Relaxed point defects in CsN3 (I4/mcm)

Each is one defect in a periodic cell, named by the atoms that it adds and removes. Nearby atoms may have rearranged, and its site needn't be the most stable one. Unless it was free, the lattice is the bulk crystal's, which may come from another functional.

C in place of one N atom (CCs12N35, charge -1), loosely relaxed in r2SCAN+rVV10:
48
Lattice="-6.4868 0 7.9717 -6.4868 0 -7.9717 -3.2434 -9.7303 -3.9858" pbc="T T T"
Cs -9.74 -9.624 -10.005
N -12.986 -9.724 -7.946
N -12.143 -8.891 -7.926
N -8.894 -7.325 -7.87
N -9.733 -6.486 -7.87
N -7.314 -4.071 -7.936
N -6.476 -3.231 -7.945
Cs -9.725 -3.247 -5.981
Cs -6.367 -6.506 -5.945
N -13.712 -8.994 -3.981
N -7.354 -8.942 -3.987
N -4.118 -7.37 -3.986
N -10.582 -7.314 -3.991
N -9.732 -6.487 -3.985
C -3.244 -6.49 -3.985
N -8.882 -5.66 -3.98
N -12.109 -4.032 -3.982
N -5.751 -3.983 -3.99
N -6.585 -3.142 -3.991
N -7.421 -2.3 -3.992
N -4.091 -0.855 -4.004
Cs -9.737 -9.729 -1.991
Cs -13.097 -6.472 -2.023
Cs -6.363 -6.51 -2.026
Cs -3.228 -3.35 -2.033
Cs -9.745 -3.242 -1.987
Cs -6.47 -0.001 -1.996
N -8.893 -7.327 -0.101
N -9.731 -6.489 -0.101
N -10.569 -5.65 -0.1
N -12.146 -8.906 -0.033
N -7.317 -4.084 -0.044
N -6.474 -3.25 -0.024
N -12.124 -2.393 0.019
N -5.631 -2.417 -0.005
N -8.796 -0.944 0.006
N -2.438 -0.892 -0.009
N -9.634 -0.103 0.006
N -3.273 -0.052 -0.005
N -4.084 -5.648 0.101
Cs -9.746 -9.626 2.036
Cs -6.615 -6.469 2.028
Cs -9.721 -3.352 2.03
N -8.858 -5.608 3.988
N -6.459 -3.192 3.994
N -7.294 -2.351 3.997
N -4.099 -0.828 3.993
N -9.74 -0.016 3.961

C in place of one N atom (CCs12N35, charge +1, atomic moments summing to 1.4 μB), loosely relaxed in r2SCAN+rVV10:
48
Lattice="-6.4868 0 7.9717 -6.4868 0 -7.9717 -3.2434 -9.7303 -3.9858" pbc="T T T"
N -8.856 -7.312 -8.08
N -9.691 -6.47 -8.057
N -7.283 -4.027 -8.029
N -12.051 -8.939 -7.94
Cs -9.491 -9.675 -6.052
Cs -6.538 -6.434 -6.002
Cs -9.722 -3.249 -5.995
Cs -6.488 -0.103 -5.951
N -3.996 -0.84 -4.098
N -6.405 -9.665 -3.97
N -7.232 -8.815 -3.972
N -14.822 -7.883 -4.035
N -10.589 -7.501 -3.995
N -9.779 -6.633 -4.019
N -8.971 -5.767 -4.043
N -12.211 -4.171 -4.041
N -4.097 -6.71 -3.936
N -5.763 -4.025 -3.931
N -6.598 -3.184 -3.903
N -7.435 -2.342 -3.875
N -9.644 -0.048 -3.927
N -3.125 -5.703 -3.808
Cs -9.803 -3.452 -2.064
Cs -12.89 -6.517 -1.96
Cs -9.509 -9.702 -1.92
Cs -6.544 -6.412 -1.945
Cs -3.29 -3.143 -1.948
N -4.038 -5.628 -0.061
N -12.025 -8.92 -0.026
N -12.903 -3.22 -0.034
N -6.545 -3.188 0.039
N -12.034 -2.411 -0.011
N -5.703 -2.352 0.028
N -8.682 -1.019 -0.04
N -2.335 -0.785 0.019
N -9.484 -0.249 -0.026
N -8.843 -7.352 0.095
N -9.7 -6.534 0.075
N -10.556 -5.713 0.053
N -7.396 -4.012 0.051
Cs -6.359 -6.505 1.917
Cs -9.826 -3.385 2.053
N -6.545 -3.314 3.909
N -7.366 -2.458 3.887
N -9.632 -0.015 3.916
C -9.222 -7.036 4.014
N -3.994 -0.888 4.07
Cs -6.476 -0.138 5.932

C in place of one N atom (CCs12N35, charge +3), loosely relaxed in r2SCAN+rVV10:
48
Lattice="-6.4868 0 7.9717 -6.4868 0 -7.9717 -3.2434 -9.7303 -3.9858" pbc="T T T"
N -8.876 -7.327 -8.217
N -9.707 -6.482 -8.187
N -7.309 -4.066 -8.083
N -11.993 -8.979 -7.977
Cs -9.47 -9.675 -6.059
Cs -6.659 -6.457 -6.079
Cs -9.724 -3.268 -6.002
Cs -6.434 -0.175 -5.966
N -3.977 -0.838 -4.09
N -7.21 -8.755 -3.952
N -10.516 -7.507 -3.989
N -9.731 -6.618 -4.019
N -8.945 -5.733 -4.049
N -12.219 -4.216 -4.034
N -9.584 -0.089 -3.951
N -6.382 -9.603 -3.945
N -4.231 -6.519 -3.878
N -5.672 -4.165 -3.926
N -6.499 -3.313 -3.883
N -3.377 -5.598 -3.781
N -7.324 -2.464 -3.839
Cs -9.816 -3.472 -2.051
Cs -12.78 -6.598 -1.971
Cs -6.708 -6.425 -1.866
Cs -3.272 -3.012 -1.89
N -4.051 -5.635 -0.187
N -12.923 -3.267 -0.065
N -8.739 -0.888 -0.111
N -9.547 -0.125 -0.094
N -11.987 -8.942 0.029
N -12.049 -2.465 -0.022
N -5.703 -2.348 0.037
N -2.31 -0.723 0.047
N -7.404 -3.999 0.078
N -6.55 -3.177 0.056
N -8.867 -7.379 0.199
N -9.713 -6.549 0.191
N -10.558 -5.718 0.181
Cs -6.254 -6.573 1.927
Cs -9.793 -3.259 2.006
Cs -6.254 0.001 2.074
N -8.44 -7.741 3.887
N -6.553 -3.36 3.918
N -7.374 -2.504 3.9
N -9.602 -0.026 3.947
C -9.328 -6.935 4.014
N -3.931 -0.932 4.058
Cs -6.406 -0.213 5.938

C in place of one N atom (CCs12N35, charge +2, atomic moments summing to 0.7 μB), loosely relaxed in r2SCAN+rVV10:
48
Lattice="-6.4868 0 7.9717 -6.4868 0 -7.9717 -3.2434 -9.7303 -3.9858" pbc="T T T"
N -8.777 -7.449 -8.389
N -9.497 -6.543 -8.155
N -7.239 -4.064 -8.162
N -12.017 -8.845 -8.122
N -12.833 -9.702 -8.038
Cs -6.55 -6.54 -6.179
Cs -9.634 -3.178 -6.034
Cs -6.476 -0.349 -5.922
N -9.083 -5.745 -4.306
N -9.831 -6.658 -4.214
N -5.653 -4.298 -4.213
N -3.98 -0.843 -4.183
N -7.293 -8.791 -4.109
N -10.582 -7.572 -4.118
N -12.124 -4.144 -4.14
N -6.421 -9.59 -4.034
N -6.443 -3.439 -4.003
N -7.238 -2.583 -3.8
N -3.746 -6.776 -2.754
N -4.172 -5.712 -2.342
Cs -6.355 -0.034 -2.15
Cs -9.778 -3.366 -2.119
Cs -12.646 -6.482 -2.035
Cs -7.056 -6.432 -2.043
Cs -3.222 -2.883 -1.962
N -11.989 -8.944 -0.132
N -3.758 -5.631 -0.062
N -12.844 -3.275 -0.118
N -10.488 -5.735 0.043
N -7.383 -3.993 -0.038
N -6.514 -3.188 -0.029
N -11.965 -2.48 -0.046
N -5.648 -2.378 -0.017
N -2.308 -0.662 0.022
N -9.072 -0.607 0.001
N -9.684 -6.602 0.133
N -8.874 -7.463 0.214
N -9.775 -0.036 0.643
Cs -6.221 -6.441 1.729
Cs -9.716 -3.452 2.026
Cs -6.259 -0.043 2.023
N -8.443 -7.548 3.694
N -6.483 -3.314 3.843
N -9.607 -0.027 3.822
N -7.331 -2.483 3.853
N -3.917 -0.831 4.001
C -9.209 -7.053 4.429
Cs -6.41 -0.208 5.866

C in place of one N atom (CCs12N35, atomic moments summing to 0.6 μB), loosely relaxed in r2SCAN+rVV10:
48
Lattice="-6.4868 0 7.9717 -6.4868 0 -7.9717 -3.2434 -9.7303 -3.9858" pbc="T T T"
N -12.962 -9.723 -7.972
N -12.117 -8.891 -7.956
N -8.888 -7.321 -7.972
N -9.724 -6.48 -7.972
N -7.321 -4.067 -7.971
Cs -6.506 -6.467 -5.978
Cs -9.714 -3.236 -5.976
Cs -6.47 -0.021 -5.982
N -12.978 -9.724 -3.988
N -6.481 -9.725 -3.98
N -13.818 -8.887 -3.983
N -7.317 -8.885 -3.981
N -4.213 -7.452 -3.992
N -10.568 -7.312 -3.991
N -3.344 -6.588 -3.987
N -9.724 -6.479 -3.985
N -8.88 -5.646 -3.979
N -12.129 -4.076 -3.994
N -5.65 -4.089 -3.985
N -6.483 -3.246 -3.981
N -7.316 -2.401 -3.978
N -4.079 -0.831 -3.984
Cs -9.733 -9.725 -2.002
Cs -12.943 -6.491 -1.994
Cs -6.496 -6.47 -1.994
Cs -9.727 -3.229 -1.998
Cs -3.251 -3.208 -1.993
Cs -6.475 -0.001 -1.981
N -12.967 -9.726 0
N -12.125 -8.891 -0.001
N -8.89 -7.323 -0.003
N -9.725 -6.482 0.001
N -10.561 -5.64 0.006
N -4.073 -5.639 -0.002
N -7.328 -4.069 -0.014
N -12.965 -3.232 0.001
N -6.484 -3.237 0.001
N -12.122 -2.398 0
N -5.639 -2.404 0.016
N -8.894 -0.831 -0.007
N -2.4 -0.835 0.007
Cs -6.464 -6.492 1.994
Cs -9.734 -3.21 1.996
C -8.964 -5.725 3.99
N -6.48 -3.236 3.979
N -7.317 -2.396 3.981
N -4.075 -0.826 3.969
Cs -6.463 -0.02 5.982
